Relaxed surfaces of HgSn2Na2F12 (R-3)

Miller indices refer to the conventional cell with roughly a = 5.4 Å, c = 28.8 Å. A slab's termination, or an adsorbate's site, needn't be the most stable one. Unless it was free, the lattice is the bulk crystal's, which may come from another functional.

A (01-12) slab (36 F, 3 Hg, 6 Na and 6 Sn atoms), relaxed in r2SCAN+rVV10:
51
Lattice="5.3223 0 0 0 10.1679 0 0 0 28.3784" pbc="T T F"
F 1.839 1.886 7.488
F 3.59 4.095 8.05
Na 0.063 5.383 8.224
F 4.321 1.491 8.795
F 1.779 6.719 8.833
Sn 2.691 2.649 9.018
F 1.117 3.804 9.401
F 3.573 8.768 9.521
Hg 5.32 -0.001 10.051
F 4.286 6.178 10.066
F 1.905 1.191 10.165
Sn 2.687 7.262 10.476
F 3.515 3.307 10.703
F 1.11 8.43 10.863
Na 0.006 4.532 11.186
F 1.878 5.761 11.466
F 4.369 0.641 12.05
F 3.479 7.931 12.158
F 0.717 2.839 12.514
Na 2.662 3.983 12.638
F 4.489 5.255 13.144
F 1.547 0.309 13.193
Sn 5.276 1.402 13.632
F 0.807 7.482 13.71
F 3.674 2.496 13.965
Hg 2.661 8.775 14.189
F 1.649 4.886 14.413
Sn 0.046 5.98 14.746
F 4.515 10.068 14.669
F 0.834 2.127 15.234
F 3.775 7.073 15.185
Na 2.661 3.399 15.741
F 4.606 4.543 15.864
F 1.843 9.619 16.22
F 0.954 6.741 16.328
F 3.444 1.621 16.912
Na 5.317 2.85 17.192
F 4.212 9.12 17.516
F 1.807 4.075 17.676
Sn 2.636 0.12 17.903
F 3.417 6.191 18.213
F 1.036 1.204 18.313
Hg 0.002 7.382 18.327
F 1.749 8.781 18.857
F 4.205 3.578 18.977
Sn 2.632 4.733 19.36
F 3.544 0.663 19.545
F 1.002 5.891 19.584
Na 5.259 1.999 20.154
F 1.732 3.287 20.328
F 3.484 5.496 20.891

A (01-15) slab (36 F, 3 Hg, 6 Na and 6 Sn atoms), relaxed in r2SCAN+rVV10:
51
Lattice="5.3223 0 0 2.6612 12.3676 0 0 0 26.2686" pbc="T T F"
F 7.135 10.4 7.532
F 4.517 3.711 8.074
F 4.336 9.457 8.471
Na 5.511 7.716 8.776
F 3.632 12.145 8.877
F 1.681 2.798 9.184
Sn 2.763 10.358 9.189
F 6.167 5.545 9.346
F 2.033 8.523 9.558
Hg 2.736 0.845 9.693
Sn 5.365 3.757 9.785
Na 2.719 6.512 10.148
F 6.549 11.31 10.057
F 4.568 1.973 10.263
F 3.777 4.641 10.595
F 4.613 7.457 10.856
F 3.556 10.348 11.011
F 0.861 3.826 11.585
F 1.785 0.82 11.804
F 1.665 6.616 12.052
F 6.161 9.306 12.263
Na 2.675 4.705 12.594
Sn 5.368 7.549 12.681
F 4.245 0.06 12.89
F 3.425 2.666 13.126
F 4.558 5.807 13.143
Hg 2.661 10.42 13.134
F 3.738 8.413 13.378
Sn 2.615 0.924 13.588
Na 5.308 3.767 13.674
F 4.483 11.534 14.006
F 0.996 1.856 14.217
F 6.198 7.652 14.465
F 1.8 4.647 14.684
F 7.089 10.492 15.258
F 3.371 1.015 15.412
F 4.206 3.832 15.673
F 3.416 6.5 16.006
Na 5.265 1.961 16.12
F 4.096 9.53 16.211
Sn 2.618 4.716 16.484
Hg 5.247 7.627 16.576
F 3.29 12.317 16.71
F 1.817 2.928 16.923
F 6.302 5.675 17.085
Sn 2.56 10.483 17.079
F 7.013 8.695 17.392
Na 2.472 0.756 17.493
F 6.309 11.383 17.797
F 3.467 4.761 18.195
F 3.51 10.441 18.736

A (0001) slab (24 F, 2 Hg, 4 Na and 4 Sn atoms), relaxed in r2SCAN+rVV10:
34
Lattice="5.3223 0 0 -2.6612 4.6093 0 0 0 34.1198" pbc="T T F"
Na 0 0 8.261
F 2.073 0.07 8.672
F 4.225 1.76 8.672
F 1.685 2.779 8.672
Sn 2.661 1.536 9.827
F 3.587 0.199 10.962
F 1.04 1.403 10.962
F 3.356 3.007 10.962
Hg 0 3.073 12.18
F 1.617 0 13.531
F -0.809 1.4 13.531
F 1.853 3.209 13.531
Sn 0 0 14.668
F 0.795 1.403 15.805
F -1.844 3.22 15.805
F 1.049 4.596 15.805
Na 2.661 1.536 17.036
Na 0 3.073 17.084
F 1.612 0.013 18.314
F 4.505 1.39 18.314
F 1.866 3.207 18.314
Sn 0 0 19.452
F 3.705 0 20.589
F 0.808 1.4 20.589
F -1.853 3.209 20.589
Hg 2.661 1.536 21.939
F -0.695 1.602 23.158
F 1.622 3.206 23.158
F -0.926 4.41 23.158
Sn 0 3.073 24.293
F 0.976 1.83 25.448
F -1.564 2.849 25.448
F 0.588 4.539 25.448
Na 0 0 25.859

A (10-11) slab (72 F, 6 Hg, 12 Na and 12 Sn atoms), relaxed in r2SCAN+rVV10 with the first 36 atoms held:
102
Lattice="10.1679 0 0 2.7859 10.2736 0 0 0 28.4772" pbc="T T F"
Hg 1.393 2.38 11.962
Hg 2.786 7.516 11.962
F 10.816 4.527 12.293
F 12.209 9.664 12.293
F 7.679 1.536 12.677
Na 6.901 3.643 12.728
F 9.072 6.673 12.677
Na 8.294 8.78 12.728
F 4.865 0.628 13.041
F 6.258 5.764 13.041
F 3.121 2.77 13.425
F 4.514 7.907 13.425
F 10.267 1.644 13.712
F 11.66 6.781 13.712
Sn 8.754 0.383 13.865
Sn 10.147 5.52 13.865
F 8.637 4.258 14.015
F 10.03 9.395 14.015
F 5.71 2.88 14.463
F 7.103 8.017 14.463
Sn 4.2 1.618 14.613
Sn 5.593 6.755 14.613
F 2.687 0.357 14.765
F 4.08 5.494 14.765
F 11.226 4.368 15.053
F 12.619 9.505 15.053
F 8.089 1.374 15.436
F 9.482 6.511 15.436
Na 7.446 3.495 15.749
Na 8.839 8.632 15.749
F 5.275 0.466 15.801
F 6.668 5.603 15.801
F 3.531 2.612 16.184
F 4.924 7.748 16.184
Hg 2.786 4.759 16.515
Hg 4.179 9.896 16.515
F 9.348 1.916 7.804
F 7.811 4.308 7.933
Na 6.848 6.251 8.023
F 11.581 8.377 8.03
F 9.112 9.545 7.994
Na 5.547 1.419 8.082
F 4.758 3.429 8.474
F 1.991 0.319 8.611
F 6.341 8.334 8.574
Hg 12.811 10.257 8.8
F 3.202 5.741 9.049
F 8.831 6.884 8.991
F 10.404 4.278 9.098
Sn 8.812 3.243 9.236
Sn 10.042 8.39 9.278
F 7.199 2.101 9.411
F 4.365 0.533 9.809
F 5.816 5.617 9.879
Sn 5.726 9.476 10.017
F 10.991 10.03 9.97
Sn 4.199 4.451 10.059
F 3.931 8.549 10.07
F 2.71 3.151 10.317
F 9.833 1.922 10.426
F 11.104 7.351 10.575
F 8.844 9.004 10.715
F 8.174 4.173 10.865
Na 6.112 1.122 11.123
Na 7.522 6.282 11.122
F 5.275 3.262 11.235
F 6.457 8.274 11.369
F 2.154 0.286 11.462
F 3.651 5.457 11.716
F 1.921 6.819 16.761
F 0.632 1.715 17.015
F 9.282 4.001 17.108
F 10.464 9.013 17.242
Na 6.842 0.88 17.354
Na 8.217 5.994 17.355
F 7.566 8.102 17.612
F 6.896 3.272 17.762
F 4.636 4.925 17.902
F 3.121 0.08 18.051
F 2.861 9.124 18.16
F 1.641 3.727 18.407
Sn 11.541 7.824 18.418
F 4.749 2.245 18.508
Sn 10.014 2.799 18.46
F 9.924 6.659 18.598
F 8.588 1.469 18.669
F 8.541 10.174 19.066
Sn 5.698 3.885 19.2
Sn 6.928 9.033 19.242
F 2.37 6.534 19.428
F 5.336 7.998 19.379
F 6.908 5.392 19.487
Hg 2.929 2.019 19.677
F 0.795 1.683 19.866
F 9.399 3.941 19.904
F 10.982 8.847 20.003
Na 7.407 0.583 20.395
F 4.159 3.898 20.448
F 6.628 2.73 20.483
Na 8.892 6.024 20.455
F 7.929 7.967 20.544
F 3.606 0.086 20.673
